Relaxed surfaces of Ba7Cu2Bi (Cmc21)

Miller indices refer to the conventional cell with roughly a = 11.8 Å, b = 21.0 Å, c = 7.5 Å. A slab's termination, or an adsorbate's site, needn't be the most stable one. Unless it was free, the lattice is the bulk crystal's, which may come from another functional.

A (001) slab (14 Ba, 2 Bi and 4 Cu atoms), relaxed in RPBE with the first 6 atoms held:
20
Lattice="11.7449 0 0 5.8724 10.8604 0 0 0 23.2973" pbc="T T F"
Ba 11.745 7.381 11.542
Ba 3.559 4.73 11.755
Ba 8.186 4.73 11.755
Ba 5.872 0.924 11.947
Ba 8.054 9.632 13.145
Ba 15.436 9.632 13.145
Ba 9.551 6.203 7.96
Ba 13.939 6.203 7.96
Ba 11.745 9.982 8.09
Ba 2.175 1.204 9.729
Ba 9.57 1.204 9.729
Bi 11.745 4.138 9.898
Ba 5.872 8.034 9.92
Cu 9.253 8.861 10.034
Cu 14.236 8.861 10.034
Cu 3.157 1.967 13.117
Cu 8.588 1.967 13.117
Ba 11.745 2.753 13.383
Bi 5.872 6.784 13.552
Ba 5.872 3.639 15.143

A (001) slab (14 Ba, 2 Bi and 4 Cu atoms), relaxed in RPBE with the first 13 atoms held:
20
Lattice="11.7449 0 0 5.8724 10.8604 0 0 0 23.2973" pbc="T T F"
Ba 9.551 6.203 6.71
Ba 13.939 6.203 6.71
Ba 11.745 9.982 6.84
Ba 2.175 1.204 8.479
Ba 9.57 1.204 8.479
Bi 11.745 4.138 8.648
Ba 5.872 8.034 8.67
Cu 9.253 8.861 8.784
Cu 14.236 8.861 8.784
Ba 11.745 7.381 10.292
Ba 3.559 4.73 10.505
Ba 8.186 4.73 10.505
Ba 5.872 0.924 10.697
Cu 3.141 1.921 11.861
Cu 8.604 1.921 11.861
Ba 11.745 2.661 12.14
Ba 8.149 9.493 12.059
Ba 15.341 9.493 12.059
Bi 5.872 6.726 12.364
Ba 5.872 3.572 13.904

A (001) slab with N added as an adsorbate (14 Ba, 2 Bi, 4 Cu and 1 N atoms), relaxed in RPBE with the first 13 atoms held:
21
Lattice="11.7449 0 0 5.8724 10.8604 0 0 0 23.2973" pbc="T T F"
Ba 9.551 6.203 6.71
Ba 13.939 6.203 6.71
Ba 11.745 9.982 6.84
Ba 2.175 1.204 8.479
Ba 9.57 1.204 8.479
Bi 11.745 4.138 8.648
Ba 5.872 8.034 8.67
Cu 9.253 8.861 8.784
Cu 14.236 8.861 8.784
Ba 11.745 7.381 10.292
Ba 3.559 4.73 10.505
Ba 8.186 4.73 10.505
Ba 5.872 0.924 10.697
Cu 8.732 1.848 11.72
Cu 2.96 1.829 11.778
N 4.583 2.818 11.809
Ba 8.133 9.476 12.028
Ba 11.697 2.695 12.105
Ba 15.288 9.467 12.087
Bi 5.869 6.807 12.242
Ba 5.769 3.533 13.75

A (001) slab with N added as an adsorbate (14 Ba, 2 Bi, 4 Cu and 1 N atoms), relaxed in RPBE with the first 11 atoms held:
21
Lattice="11.7449 0 0 5.8724 10.8604 0 0 0 23.2973" pbc="T T F"
Ba 5.872 3.639 6.905
Bi 5.872 6.784 8.495
Ba 11.745 2.753 8.664
Cu 3.157 1.967 8.93
Cu 8.588 1.967 8.93
Ba 8.054 9.632 8.902
Ba 15.436 9.632 8.902
Ba 5.872 0.924 10.1
Ba 3.559 4.73 10.292
Ba 8.186 4.73 10.292
Ba 11.745 7.381 10.505
Cu 14.262 8.61 11.867
N 15.011 6.836 12.013
Cu 9.268 8.814 12.023
Bi 11.602 4.045 12.083
Ba 5.673 7.771 12.125
Ba 2.109 1.135 12.331
Ba 9.487 1.139 12.28
Ba 11.839 9.907 13.859
Ba 14.093 5.859 13.987
Ba 9.544 6.131 14.052

A (001) slab with N added as an adsorbate (14 Ba, 2 Bi, 4 Cu and 1 N atoms), relaxed in RPBE with the first 11 atoms held:
21
Lattice="11.7449 0 0 5.8724 10.8604 0 0 0 23.2973" pbc="T T F"
Ba 5.872 3.639 6.905
Bi 5.872 6.784 8.495
Ba 11.745 2.753 8.664
Cu 3.157 1.967 8.93
Cu 8.588 1.967 8.93
Ba 8.054 9.632 8.902
Ba 15.436 9.632 8.902
Ba 5.872 0.924 10.1
Ba 3.559 4.73 10.292
Ba 8.186 4.73 10.292
Ba 11.745 7.381 10.505
Cu 9.156 8.903 11.855
Cu 14.339 8.897 11.855
Bi 11.747 4.096 11.997
Ba 5.871 8.051 12.113
Ba 2.154 1.211 12.325
Ba 9.591 1.214 12.325
Ba 9.718 6.283 14.182
Ba 13.774 6.282 14.188
Ba 11.747 9.829 14.182
N 11.746 7.474 14.318
